Relaxed point defects in Ca2OSe (Pmmm)

Each is one defect in a periodic cell, named by the atoms that it adds and removes. Nearby atoms may have rearranged, and its site needn't be the most stable one. Unless it was free, the lattice is the bulk crystal's, which may come from another functional.

One O vacancy (Ca36O17Se18, charge +2), loosely relaxed in r2SCAN:
71
Lattice="3.8415 -9.1753 0 11.5245 0 0 0 4.5877 13.7418" pbc="T T T"
O 3.889 -6.908 0.046
O 7.63 -6.918 0.048
Ca 7.679 -0.001 0.011
O 3.787 -2.266 0.051
O 11.579 -2.255 0.058
Ca 9.584 -6.891 1.542
Ca 13.466 -6.886 1.544
Ca 5.74 -2.289 1.541
Ca 9.619 -2.283 1.542
O 5.739 -0.003 1.542
O 9.622 0.003 1.54
Ca 5.751 -6.721 1.557
O 5.746 -4.573 1.626
O 9.599 -4.587 1.582
O 13.46 -4.604 1.631
Ca 1.932 -2.457 1.564
Se 3.893 -6.954 3.879
Se 7.628 -6.956 3.872
Se 11.517 -6.879 3.86
Ca 9.599 -4.589 3.862
Ca 13.445 -4.632 3.931
Ca 5.755 -4.545 3.941
Se 7.684 -2.299 3.875
Se 3.791 -2.219 3.881
Se 11.573 -2.213 3.862
Ca 5.777 -0.003 3.874
Ca 9.58 0.003 3.868
Ca 1.922 0.002 4.356
Se 9.602 -4.593 6.823
Se 9.619 -0.006 6.842
Ca 7.68 2.267 6.828
Ca 7.698 -6.864 6.917
Ca 15.351 -6.863 6.922
Se 5.762 -4.589 6.892
Se 13.441 -4.587 6.852
Ca 3.854 -2.309 6.925
Ca 7.678 -2.282 6.856
Ca 11.512 -2.308 6.875
Se 5.747 -0.006 6.855
Se 1.92 0.008 7.045
Ca 9.621 -4.59 9.785
Ca 13.427 -4.586 9.806
Se 11.526 -2.278 9.814
Ca 5.757 -0.026 9.83
Ca 9.605 0 9.805
Se 7.681 2.272 9.791
Ca 5.767 -4.583 9.881
Se 3.836 -2.31 9.897
Se 7.687 -2.311 9.851
Ca 1.931 0.027 9.917
Se 3.845 2.313 9.889
Se 11.525 2.317 9.887
O 9.662 -4.588 12.083
O 13.382 -4.589 12.096
Ca 9.677 -2.267 12.127
O 9.603 0 12.139
Ca 5.855 2.264 12.129
Ca 9.52 2.267 12.13
Ca 5.777 -2.288 12.203
Ca 13.355 -2.273 12.153
O 1.917 0.002 12.197
O 5.762 0 12.154
Ca 1.908 2.303 12.222
O 5.765 -4.584 12.288
Ca 7.887 -4.593 13.482
Ca 15.164 -4.583 13.484
O 11.517 -2.285 13.709
Ca 3.843 0.001 13.661
Ca 7.716 -0.008 13.73
Ca 11.49 0.009 13.74
O 7.683 2.284 13.705

One O vacancy (Ca36O17Se18, charge +1, atomic moments summing to 0.2 μB), relaxed in r2SCAN:
71
Lattice="3.8415 -9.1753 0 11.5245 0 0 0 4.5877 13.7418" pbc="T T T"
O 3.864 -6.893 0.022
O 7.66 -6.899 0.019
Ca 7.703 -4.593 0.003
Ca 11.503 -4.582 0.007
O 3.816 -2.283 0.022
O 11.546 -2.275 0.024
Ca 7.68 0 0.029
Ca 5.737 -2.299 1.548
Ca 9.585 -6.889 1.55
Ca 13.468 -6.877 1.551
Ca 5.755 -6.804 1.559
O 5.758 -4.595 1.612
O 9.601 -4.587 1.591
O 13.447 -4.582 1.615
Ca 1.928 -2.372 1.562
Ca 9.619 -2.286 1.551
O 5.761 -0.005 1.566
O 9.6 0.005 1.566
Se 3.867 -6.91 3.899
Se 7.66 -6.912 3.898
Se 11.52 -6.88 3.876
Ca 5.761 -4.57 3.916
Ca 9.597 -4.587 3.88
Ca 13.441 -4.608 3.913
Se 3.811 -2.267 3.904
Se 7.68 -2.295 3.88
Se 11.549 -2.261 3.891
Ca 5.766 -0.005 3.878
Ca 9.589 0.002 3.877
Ca 1.92 0.005 4.174
Ca 7.678 2.279 6.84
Ca 7.693 -6.866 6.898
Ca 15.357 -6.868 6.902
Se 5.758 -4.587 6.883
Se 9.606 -4.591 6.852
Se 13.441 -4.587 6.865
Ca 3.852 -2.306 6.907
Ca 7.684 -2.288 6.857
Ca 11.509 -2.304 6.874
Se 5.751 -0.006 6.858
Se 9.611 0.001 6.853
Se 1.923 0.004 6.972
Ca 9.611 -4.587 9.819
Ca 13.437 -4.589 9.827
Se 7.688 -2.301 9.845
Se 11.527 -2.286 9.824
Ca 5.759 -0.017 9.837
Ca 9.603 0.001 9.826
Se 7.681 2.286 9.809
Ca 5.767 -4.584 9.863
Se 3.834 -2.304 9.872
Ca 1.929 0.016 9.885
Se 3.844 2.303 9.868
Se 11.524 2.306 9.865
O 9.63 -4.587 12.112
O 13.415 -4.589 12.118
O 5.761 0.001 12.143
O 9.602 0.001 12.139
O 5.763 -4.585 12.2
Ca 5.774 -2.289 12.192
Ca 9.652 -2.274 12.155
Ca 13.381 -2.279 12.167
O 1.919 0 12.168
Ca 1.908 2.297 12.204
Ca 5.827 2.274 12.154
Ca 9.55 2.274 12.157
Ca 7.824 -4.592 13.56
Ca 15.225 -4.583 13.561
O 11.519 -2.288 13.715
Ca 3.841 0 13.678
O 7.683 2.287 13.712

One Se vacancy (Ca36O18Se17, charge +2), relaxed in r2SCAN:
71
Lattice="3.8415 -9.1753 0 11.5245 0 0 0 4.5877 13.7418" pbc="T T T"
O 11.529 -6.887 0.002
Ca 3.846 -4.588 0
Ca 11.516 -4.593 0.018
O 11.534 -2.296 0.002
Ca 7.679 -0.004 0.006
Ca 5.767 -6.858 1.517
Ca 1.927 -2.322 1.532
Ca 9.603 -6.887 1.555
Ca 13.448 -6.887 1.568
O 5.757 -4.582 1.612
O 9.606 -4.587 1.62
O 13.453 -4.594 1.627
Ca 5.763 -2.288 1.551
Ca 9.602 -2.287 1.556
O 1.924 -0.001 1.561
O 5.753 0 1.604
O 9.615 0.001 1.609
Ca 1.923 0.002 3.726
Se 11.523 -6.888 3.929
Ca 5.769 -4.587 3.87
Ca 9.604 -4.588 3.876
Ca 13.434 -4.589 3.883
Se 7.682 -2.29 3.929
Ca 5.759 -0.004 3.88
Ca 9.605 0 3.885
Se 3.876 -6.909 3.96
Se 7.653 -6.913 3.951
Se 3.811 -2.27 3.961
Se 11.554 -2.257 3.953
Ca 7.814 -6.715 6.868
Ca 15.232 -6.664 6.87
Se 5.811 -4.642 6.864
Se 9.606 -4.583 6.871
Se 13.404 -4.535 6.876
Ca 3.976 -2.512 6.871
Ca 11.398 -2.469 6.873
Ca 7.696 -2.249 6.869
Se 5.595 -0.017 6.867
Se 9.777 0.014 6.875
Ca 7.678 2.251 6.871
Se 3.813 -2.267 9.781
Se 7.688 -2.29 9.809
Se 11.556 -2.261 9.79
Se 3.813 2.258 9.783
Se 7.687 2.288 9.813
Se 11.561 2.27 9.777
Ca 5.777 -4.587 9.859
Ca 9.61 -4.589 9.864
Ca 13.442 -4.588 9.868
Ca 5.765 0 9.855
Ca 9.611 0.004 9.861
Ca 1.923 -0.003 10.014
O 5.759 -4.582 12.114
O 9.604 -4.588 12.12
O 13.455 -4.594 12.127
O 5.754 -0.001 12.131
O 9.617 0 12.137
Ca 5.764 -2.289 12.172
Ca 9.608 -2.289 12.185
Ca 13.444 -2.319 12.222
O 1.921 0.001 12.178
Ca 1.918 2.321 12.208
Ca 5.767 2.287 12.183
Ca 9.606 2.288 12.188
Ca 7.695 -4.583 13.722
O 3.843 -2.294 13.74
O 7.682 -2.289 13.738
Ca 7.69 0.004 13.734
O 3.835 2.296 13.738
O 7.685 2.294 13.74
Ca 11.523 4.587 13.739

One Se vacancy (Ca36O18Se17, charge +1, atomic moments summing to 0.2 μB), relaxed in r2SCAN:
71
Lattice="3.8415 -9.1753 0 11.5245 0 0 0 4.5877 13.7418" pbc="T T T"
O 3.843 -6.882 -0.001
O 7.682 -6.88 0
Ca 11.521 -4.59 0.004
O 7.685 -2.294 -0.001
O 11.533 -2.295 0
Ca 0 0 0.004
Ca 7.681 -0.002 0.001
Ca 5.765 -6.871 1.541
Ca 1.926 -2.306 1.546
Ca 9.605 -6.884 1.555
Ca 13.447 -6.885 1.559
O 5.76 -4.585 1.608
O 9.607 -4.588 1.611
O 13.45 -4.591 1.609
Ca 5.763 -2.292 1.552
Ca 9.605 -2.291 1.555
O 1.921 0 1.608
O 5.758 0 1.6
O 9.611 -0.001 1.603
Ca 1.919 0.001 3.833
Se 3.86 -6.895 3.927
Se 7.667 -6.896 3.926
Se 11.523 -6.888 3.911
Ca 5.764 -4.583 3.882
Ca 9.603 -4.589 3.886
Ca 13.44 -4.594 3.884
Se 3.822 -2.28 3.929
Se 7.685 -2.29 3.908
Se 11.541 -2.281 3.927
Ca 5.759 -0.002 3.885
Ca 9.605 0 3.886
Ca 3.797 -6.774 6.87
Ca 7.737 -6.781 6.87
Se 5.78 -4.594 6.87
Se 9.608 -4.588 6.87
Se 13.431 -4.581 6.871
Ca 3.891 -2.402 6.871
Ca 11.474 -2.394 6.87
Ca 7.69 -2.272 6.868
Se 5.662 -0.003 6.869
Se 9.708 0.003 6.871
Ca 7.68 2.272 6.871
Se 3.827 -2.282 9.812
Se 7.689 -2.289 9.828
Se 11.544 -2.281 9.812
Se 3.83 2.28 9.814
Se 7.687 2.289 9.831
Se 11.549 2.28 9.811
Ca 5.772 -4.582 9.857
Ca 9.61 -4.588 9.854
Ca 13.449 -4.593 9.858
Ca 1.927 -0.002 9.906
Ca 5.766 -0.001 9.854
Ca 9.612 0.002 9.856
O 5.762 -4.585 12.132
O 9.604 -4.588 12.129
O 13.452 -4.591 12.132
O 1.924 -0.001 12.132
O 5.758 0 12.137
O 9.612 -0.001 12.14
Ca 5.764 -2.291 12.181
Ca 9.606 -2.292 12.185
Ca 13.445 -2.306 12.198
Ca 1.919 2.305 12.194
Ca 5.765 2.291 12.184
Ca 9.607 2.291 12.187
Ca 7.69 -4.586 13.736
O 11.529 -2.296 13.74
Ca 3.844 0 13.736
Ca 7.688 0.001 13.739
O 3.836 2.294 13.74

One Ca vacancy (Ca35O18Se18, charge -2), relaxed in r2SCAN:
71
Lattice="3.8415 -9.1753 0 11.5245 0 0 0 4.5877 13.7418" pbc="T T T"
O 7.708 -2.3 0.007
O 11.498 -2.289 -0.001
Ca 3.893 -9.135 0.111
Ca 7.626 -9.133 0.113
Ca 3.903 -4.633 0.118
Ca 7.627 -4.631 0.119
Ca 9.592 -6.877 1.539
Ca 13.456 -6.891 1.529
O 5.764 -4.45 1.516
O 1.919 -0.138 1.505
O 9.602 -4.579 1.624
O 13.447 -4.612 1.623
Ca 1.92 -2.343 1.573
Ca 9.602 -2.296 1.552
Ca 5.762 -2.246 1.584
O 5.754 0.022 1.637
O 9.605 -0.012 1.622
Ca 5.753 -4.794 3.663
Ca 1.927 0.215 3.651
Se 3.771 -6.891 3.93
Se 11.52 -6.884 3.929
Ca 9.609 -4.582 3.898
Ca 13.45 -4.603 3.901
Se 3.837 -2.29 3.904
Se 7.678 -2.305 3.924
Se 11.533 -2.279 3.903
Ca 5.754 0.009 3.918
Ca 9.595 -0.001 3.896
Se 7.756 -6.872 3.952
Se 5.762 -4.597 6.845
Ca 3.842 -2.294 6.837
Ca 11.541 -2.26 6.836
Se 1.927 0.024 6.82
Ca 3.845 -6.871 6.855
Ca 7.68 -6.876 6.881
Se 9.617 -4.582 6.879
Se 13.431 -4.583 6.87
Ca 7.669 -2.321 6.875
Se 5.762 -0.013 6.9
Se 9.596 -0.008 6.872
Ca 7.681 2.278 6.88
Se 3.829 -2.29 9.818
Se 7.695 -2.304 9.835
Se 11.527 -2.288 9.766
Ca 1.919 0.027 9.84
Se 3.847 2.298 9.839
Se 7.675 2.256 9.825
Se 11.53 2.322 9.815
Ca 9.621 -4.609 9.861
Ca 13.434 -4.594 9.851
Ca 5.76 -4.517 9.903
Ca 5.759 -0.078 9.928
Ca 9.618 0.004 9.853
O 9.678 -4.628 12.111
O 13.371 -4.598 12.097
Ca 13.426 -2.281 12.146
O 1.854 0.042 12.096
O 9.675 0.014 12.099
O 5.764 -4.554 12.157
Ca 9.626 -2.299 12.155
O 5.763 -0.037 12.175
Ca 1.943 2.318 12.217
Ca 5.742 2.27 12.227
Ca 9.603 2.295 12.2
Ca 5.764 -2.297 12.54
O 3.604 -2.294 13.616
O 7.923 -2.295 13.623
Ca 11.531 -4.587 13.695
O 11.524 -2.293 13.734
Ca 11.519 0 13.692
O 3.843 2.293 13.736

One interstitial O atom (Ca36O19Se18, charge -2), loosely relaxed in r2SCAN:
73
Lattice="3.8415 -9.1753 0 11.5245 0 0 0 4.5877 13.7418" pbc="T T T"
Ca 3.859 -9.165 0.012
O 3.839 -2.301 0.019
Ca 3.848 -0.006 0.042
Ca 3.814 -4.594 0.053
Ca 9.667 -6.896 1.469
Ca 13.375 -6.884 1.481
O 5.764 -4.634 1.493
O 9.646 -4.586 1.543
Ca 9.603 -2.299 1.533
O 5.806 -0.051 1.549
O 1.921 0.032 1.515
O 9.55 -0.014 1.547
Ca 5.763 -6.886 1.559
O 13.405 -4.552 1.568
Ca 5.757 -2.407 1.658
Ca 1.922 -2.198 1.67
Se 3.64 -6.883 3.651
Se 7.894 -6.89 3.654
Ca 9.625 -4.585 3.833
Ca 13.438 -4.576 3.849
Ca 5.773 -0.028 3.837
Ca 9.586 -0.01 3.84
Se 11.52 -6.889 3.876
Se 3.841 -2.294 3.939
Se 7.687 -2.342 3.905
Se 11.522 -2.255 3.911
Ca 5.761 -4.976 4.28
Ca 1.913 0.378 4.276
O 5.767 -6.887 5.598
Ca 3.989 -6.893 6.794
Ca 7.538 -6.887 6.804
Ca 11.528 -6.888 6.836
Se 9.58 -4.617 6.832
Se 13.474 -4.641 6.839
Se 5.743 0.048 6.828
Se 9.628 0.014 6.831
Ca 11.503 -2.395 6.864
Ca 3.845 -2.294 6.906
Ca 7.707 -2.204 6.864
Se 5.804 -4.28 7.081
Se 1.885 -0.325 7.081
Ca 9.581 -4.623 9.834
Ca 13.472 -4.609 9.823
Se 7.703 -2.257 9.845
Se 11.506 -2.349 9.845
Ca 5.749 0.008 9.833
Ca 9.637 0.008 9.817
Se 7.684 2.283 9.818
Se 11.553 2.29 9.847
Ca 5.775 -4.574 9.9
Se 3.848 -2.297 9.909
Ca 1.924 -0.015 9.901
Se 3.824 2.283 9.859
O 9.602 -4.604 12.111
O 13.442 -4.601 12.1
Ca 9.594 -2.299 12.143
O 5.774 0.004 12.1
O 9.63 0 12.095
O 5.769 -4.584 12.158
Ca 5.764 -2.28 12.2
Ca 13.451 -2.317 12.162
O 1.905 -0.005 12.167
Ca 1.933 2.299 12.236
Ca 5.74 2.279 12.223
Ca 9.614 2.29 12.17
O 3.803 -2.295 13.69
O 7.725 -2.302 13.681
O 11.522 -2.304 13.689
Ca 7.68 -0.017 13.732
Ca 11.543 0.02 13.718
O 7.707 2.268 13.719
O 11.505 2.309 13.73
Ca 7.659 4.551 13.71

One interstitial Se atom (Ca36O18Se19, charge -2), loosely relaxed in r2SCAN:
73
Lattice="3.8415 -9.1753 0 11.5245 0 0 0 4.5877 13.7418" pbc="T T T"
O 11.492 -6.848 0.044
O 7.646 -2.26 0.045
Ca 3.773 -4.646 0.09
Ca 7.63 -4.555 0.064
Ca 11.498 -4.52 0.089
Ca 7.467 0.027 0.083
O 5.619 0.028 1.439
Ca 5.546 -7.073 1.52
Ca 1.704 -2.107 1.538
Ca 9.411 -6.815 1.575
O 5.705 -4.636 1.565
O 13.389 -4.63 1.588
O 9.549 -4.471 1.62
Ca 5.556 -2.312 1.567
O 2.524 -0.01 1.686
Ca 13.078 -7.029 1.788
Ca 9.234 -2.097 1.792
Se 11.099 0.018 1.845
O 8.207 0.03 2.37
Ca 6.258 0.03 3.598
Se 7.724 -6.86 3.916
Ca 5.775 -4.66 3.88
Ca 13.511 -4.512 3.897
Se 3.89 -2.305 3.92
Ca 2.024 0.003 3.882
Ca 9.629 -4.55 3.961
Se 3.847 -6.727 4.117
Se 11.526 -6.637 4.13
Se 7.638 -2.499 4.116
Se 11.551 -2.415 4.124
Ca 9.61 0.026 4.151
Ca 3.944 -2.277 6.829
Se 5.873 0.013 6.786
Ca 3.938 2.273 6.814
Se 5.847 -4.594 6.879
Se 13.53 -4.547 6.937
Ca 7.747 -2.306 6.943
Se 2.001 0.006 6.883
Ca 3.922 -6.833 6.951
Ca 11.595 -6.819 6.966
Se 9.659 -4.574 6.97
Ca 11.603 -2.304 6.953
Se 9.676 0.023 7.012
Ca 5.908 -4.581 9.764
Ca 13.502 -4.567 9.841
Se 3.937 -2.314 9.81
Se 7.803 -2.257 9.822
Ca 2.029 -0.035 9.834
Ca 5.872 0.024 9.769
Se 3.953 2.271 9.761
Ca 9.691 -4.568 9.864
Se 11.607 -2.268 9.885
Ca 9.708 0.054 9.918
Se 7.77 2.326 9.884
Se 11.615 2.338 9.882
O 5.988 -4.579 11.981
O 5.943 0.054 12.028
O 9.668 -4.566 12.092
O 13.435 -4.576 12.089
Ca 5.934 -2.192 12.108
O 2.032 -0.038 12.088
Ca 2.104 2.216 12.118
Ca 9.645 -2.248 12.202
O 9.655 0.031 12.171
Ca 5.795 2.281 12.171
Ca 13.453 -2.262 12.268
Ca 9.616 2.292 12.288
Ca 3.979 -4.579 12.986
O 4.059 -2.28 13.414
O 11.748 2.294 13.433
Ca 7.741 -4.578 13.66
O 7.759 -2.24 13.666
O 3.915 2.242 13.653

One interstitial Se atom (Ca36O18Se19, charge -1, atomic moments summing to 0.8 μB), loosely relaxed in r2SCAN:
73
Lattice="3.8415 -9.1753 0 11.5245 0 0 0 4.5877 13.7418" pbc="T T T"
Ca 3.847 -4.609 0.043
Ca 11.543 -4.537 0.027
O 7.685 -2.286 0.002
Ca 7.689 -4.573 0.087
Ca 5.685 -6.98 1.568
Ca 13.378 -6.948 1.619
Ca 9.597 -6.845 1.582
O 5.762 -4.621 1.591
O 13.446 -4.581 1.577
O 9.604 -4.519 1.603
Ca 5.726 -2.297 1.578
Ca 1.846 -2.199 1.564
Ca 9.549 -2.172 1.627
O 5.753 0.016 1.577
O 2.511 -0.005 1.772
O 8.868 0.031 1.891
Se 11.419 0.017 1.986
Ca 5.78 0.014 3.849
Se 7.692 -6.846 3.933
Ca 5.781 -4.585 3.91
Ca 9.598 -4.573 3.926
Ca 13.465 -4.563 3.909
Se 3.857 -2.302 3.938
Se 11.507 -6.818 3.978
Se 7.668 -2.327 3.967
Ca 1.945 0.002 3.991
Se 3.851 -6.664 4.124
Se 11.526 -2.487 4.123
Ca 9.549 0.029 4.071
Ca 7.706 -6.868 6.864
Ca 11.545 -6.848 6.897
Se 5.809 -4.559 6.897
Se 9.613 -4.589 6.919
Se 13.46 -4.561 6.927
Ca 3.877 -2.302 6.883
Ca 7.703 -2.286 6.886
Ca 11.535 -2.313 6.948
Se 1.947 0.007 6.919
Se 5.78 0.011 6.857
Ca 3.87 -6.817 6.957
Se 9.63 0.026 6.957
Ca 5.859 -4.569 9.8
Ca 13.442 -4.575 9.837
Se 7.745 -2.267 9.818
Ca 1.962 0.003 9.848
Ca 5.807 0.007 9.826
Se 3.901 2.279 9.812
Se 7.711 2.299 9.841
Ca 9.64 -4.577 9.854
Se 3.883 -2.312 9.854
Se 11.554 -2.27 9.874
Ca 9.651 0.028 9.871
Se 11.569 2.348 9.901
O 5.944 -4.57 12.052
O 9.634 -4.571 12.107
O 13.379 -4.573 12.11
O 1.973 0.004 12.113
O 5.845 0.032 12.096
O 9.626 0.014 12.138
Ca 9.626 -2.253 12.195
Ca 5.895 -2.214 12.163
Ca 13.426 -2.236 12.201
Ca 2.059 2.256 12.164
Ca 5.799 2.282 12.184
Ca 9.571 2.264 12.208
Ca 3.917 -4.575 13.03
O 3.941 -2.28 13.512
O 11.624 2.308 13.518
Ca 7.792 -4.577 13.721
Ca 11.42 -4.568 13.728
O 7.756 -2.264 13.715
O 11.526 -2.254 13.739
O 3.916 2.276 13.704

One interstitial Ca atom (Ca37O18Se18, charge +2), loosely relaxed in r2SCAN:
73
Lattice="3.8415 -9.1753 0 11.5245 0 0 0 4.5877 13.7418" pbc="T T T"
Ca 11.421 -9.137 0.044
O 3.853 -7.217 0.034
O 7.757 -6.869 0.04
O 11.484 -6.787 0.038
Ca 3.906 -4.724 0.038
Ca 7.703 -4.572 0.037
Ca 11.497 -4.418 0.038
O 3.921 -2.355 0.04
O 7.641 -2.275 0.033
Ca 3.986 -0.004 0.042
O 11.504 -1.92 0.06
Ca 11.542 0.028 1.477
Ca 5.997 -6.883 1.629
Ca 9.634 -6.823 1.618
Ca 13.27 -6.83 1.605
O 5.79 -4.624 1.615
O 13.459 -4.568 1.61
O 9.614 -4.522 1.63
Ca 2.14 -2.308 1.611
Ca 5.778 -2.321 1.613
Ca 9.433 -2.262 1.616
O 5.78 0.014 1.63
O 2.209 -0.003 1.806
O 9.35 0.042 1.799
Se 3.857 -6.995 3.842
Se 11.546 -2.14 3.834
Ca 5.765 -4.622 3.927
Ca 13.464 -4.569 3.913
Ca 5.777 0.011 3.913
Se 7.743 -6.825 3.986
Se 11.513 -6.806 3.967
Ca 9.63 -4.513 3.956
Se 3.893 -2.337 3.987
Se 7.654 -2.312 3.979
Ca 2.11 0.004 4.099
Ca 9.445 0.032 4.085
Se 13.447 -4.567 6.836
Ca 3.854 -6.865 6.914
Ca 11.499 -6.866 6.905
Se 5.784 -4.611 6.861
Se 9.639 -4.533 6.933
Ca 7.692 -2.276 6.909
Ca 11.524 -2.23 6.865
Se 5.761 -0.02 6.88
Ca 3.905 2.307 6.917
Ca 3.88 -2.321 6.952
Se 1.947 0.016 6.979
Se 9.618 0.053 6.955
Ca 5.942 -4.586 9.738
Ca 13.291 -4.558 9.722
Se 7.747 -2.248 9.841
Se 11.509 -2.217 9.828
Se 3.895 2.259 9.848
Se 7.652 2.276 9.834
Ca 9.627 -4.566 9.908
Ca 1.938 0.016 9.901
Ca 5.767 -0.039 9.855
Ca 9.63 0.065 9.886
Se 3.851 -2.409 9.988
Se 11.535 2.433 9.985
O 6.043 -4.597 12.026
O 13.188 -4.551 12.007
O 9.622 -4.569 12.192
Ca 5.978 -2.293 12.193
Ca 9.634 -2.235 12.207
Ca 13.266 -2.245 12.206
O 1.942 0.017 12.204
O 5.784 -0.036 12.181
O 9.608 0.069 12.201
Ca 2.157 2.275 12.204
Ca 5.773 2.267 12.202
Ca 9.4 2.326 12.187
Ca 3.852 -4.587 12.362

O in place of one Ca atom (Ca35O19Se18, charge -2), loosely relaxed in r2SCAN:
72
Lattice="3.8415 -9.1753 0 11.5245 0 0 0 4.5877 13.7418" pbc="T T T"
Ca 7.688 -9.153 0.006
O 3.858 -2.271 0.001
O 7.684 -2.27 0.008
O 11.538 -2.27 0.033
Ca 9.625 -6.865 1.546
Ca 13.47 -6.825 1.503
Ca 9.609 -2.296 1.539
O 9.598 0.02 1.497
Ca 5.754 -6.87 1.553
O 5.771 -4.57 1.581
O 9.614 -4.576 1.607
O 13.446 -4.554 1.591
Ca 1.92 -2.268 1.583
Ca 5.777 -2.278 1.561
O 1.926 0.014 1.607
O 5.779 0.023 1.606
Ca 9.611 0.075 3.734
Se 3.828 -6.869 3.804
Se 7.672 -2.295 3.84
Se 7.688 -6.874 3.895
Se 11.54 -6.866 3.889
Ca 5.72 -4.608 3.915
Ca 9.603 -4.582 3.903
Ca 13.495 -4.604 3.921
Se 3.85 -2.264 3.875
Se 11.499 -2.283 3.91
Ca 5.765 0.019 3.909
Ca 1.863 0.047 3.959
Se 9.771 -0.398 6.529
Ca 7.689 -2.379 6.838
Ca 11.71 -6.846 6.918
Se 9.641 -4.658 6.867
Se 13.561 -4.554 6.866
Se 5.811 -4.528 6.857
Ca 11.69 -2.45 6.916
Ca 3.921 -2.295 6.862
Se 1.994 -0.122 6.884
Se 5.851 0.036 6.853
Ca 3.724 2.265 6.87
O 9.122 0.739 7.792
Ca 5.754 -4.606 9.807
Ca 9.611 -4.568 9.844
Ca 13.529 -4.611 9.811
Se 7.72 -2.269 9.819
Ca 5.837 0.046 9.818
Ca 1.916 0.055 9.804
Ca 9.681 0.072 9.815
Se 3.867 2.301 9.842
Se 3.884 -2.26 9.85
Se 11.55 -2.293 9.862
Se 11.564 2.316 9.937
Se 7.674 2.398 9.942
O 5.802 -4.559 12.143
O 13.473 -4.551 12.133
Ca 13.48 -2.268 12.138
O 1.948 0.018 12.148
O 5.788 0.029 12.129
O 9.589 -4.553 12.151
Ca 5.787 -2.273 12.153
Ca 9.599 -2.255 12.165
O 9.606 0.032 12.191
Ca 1.93 2.317 12.187
Ca 5.766 2.325 12.193
Ca 9.63 2.325 12.176
Ca 3.85 -4.564 13.717
Ca 11.544 -4.56 13.702
O 3.86 -2.267 13.695
O 7.7 -2.271 13.733
O 11.525 -2.266 13.725
Ca 3.866 0.027 13.733
Ca 7.689 0.022 13.735
Ca 11.533 0.025 13.712

O in place of one Ca atom (Ca35O19Se18, charge -4), loosely relaxed in r2SCAN:
72
Lattice="3.8415 -9.1753 0 11.5245 0 0 0 4.5877 13.7418" pbc="T T T"
Ca 11.419 -4.631 0.1
Ca 7.564 0.039 0.138
Ca 5.709 -6.867 0.585
O 5.647 -4.528 1.309
O 1.807 -0.003 1.266
Ca 13.394 -6.868 1.5
Ca 5.576 -2.31 1.548
Ca 9.514 -2.32 1.513
Ca 1.865 -2.221 1.503
O 9.554 -4.619 1.643
O 13.356 -4.531 1.551
O 9.517 -0.033 1.571
O 5.757 -0.008 1.682
Ca 8.995 -6.916 1.773
O 6.832 -6.866 2.4
Ca 6.135 -5.109 3.438
Ca 2.279 0.539 3.428
Se 11.679 -6.885 3.839
Ca 13.58 -4.548 3.802
Se 11.576 -2.26 3.842
Se 3.825 -2.181 3.849
Ca 9.727 0.004 3.821
Se 3.832 -6.861 3.876
Ca 9.803 -4.565 3.921
Se 7.719 -2.404 3.873
Ca 5.95 -0.076 3.956
Se 8.365 -6.903 4.65
Ca 11.347 -6.918 6.747
Ca 3.821 -6.854 6.772
Se 13.403 -4.592 6.775
Ca 3.839 -2.305 6.781
Ca 11.554 -2.21 6.788
Se 9.572 0.018 6.799
Se 1.916 0.057 6.8
Se 5.745 -4.609 6.865
Ca 7.677 -2.367 6.867
Se 9.672 -4.457 6.956
Se 5.794 -0.162 7.027
Ca 3.782 2.324 7.173
Ca 13.403 -4.605 9.749
Se 3.708 -2.307 9.712
Se 11.499 -2.265 9.741
Se 11.485 2.296 9.743
Se 7.756 -2.33 9.811
Ca 1.891 0 9.769
Ca 9.554 -0.004 9.79
Se 7.619 2.259 9.757
Ca 9.606 -4.565 9.851
Ca 5.702 -4.376 9.967
Ca 5.737 -0.273 10.032
Se 3.812 2.313 9.982
O 13.42 -4.613 11.987
O 1.863 0.002 12.017
O 5.646 -4.699 12.098
O 9.625 -4.595 12.109
Ca 13.371 -2.306 12.095
O 9.58 0.031 12.059
Ca 9.539 2.312 12.136
Ca 9.683 -2.279 12.191
O 5.731 0.084 12.157
Ca 1.769 2.25 12.151
Ca 5.781 2.306 12.182
Ca 7.546 -4.557 13.414
O 7.919 -2.301 13.534
Ca 3.785 -0.002 13.538
Ca 7.606 -0.03 13.545
Ca 15.291 -4.566 13.556
O 11.599 -2.297 13.611
O 3.471 -2.287 13.688
O 3.769 2.32 13.692
O 7.688 2.307 13.681
O 11.398 2.268 13.686
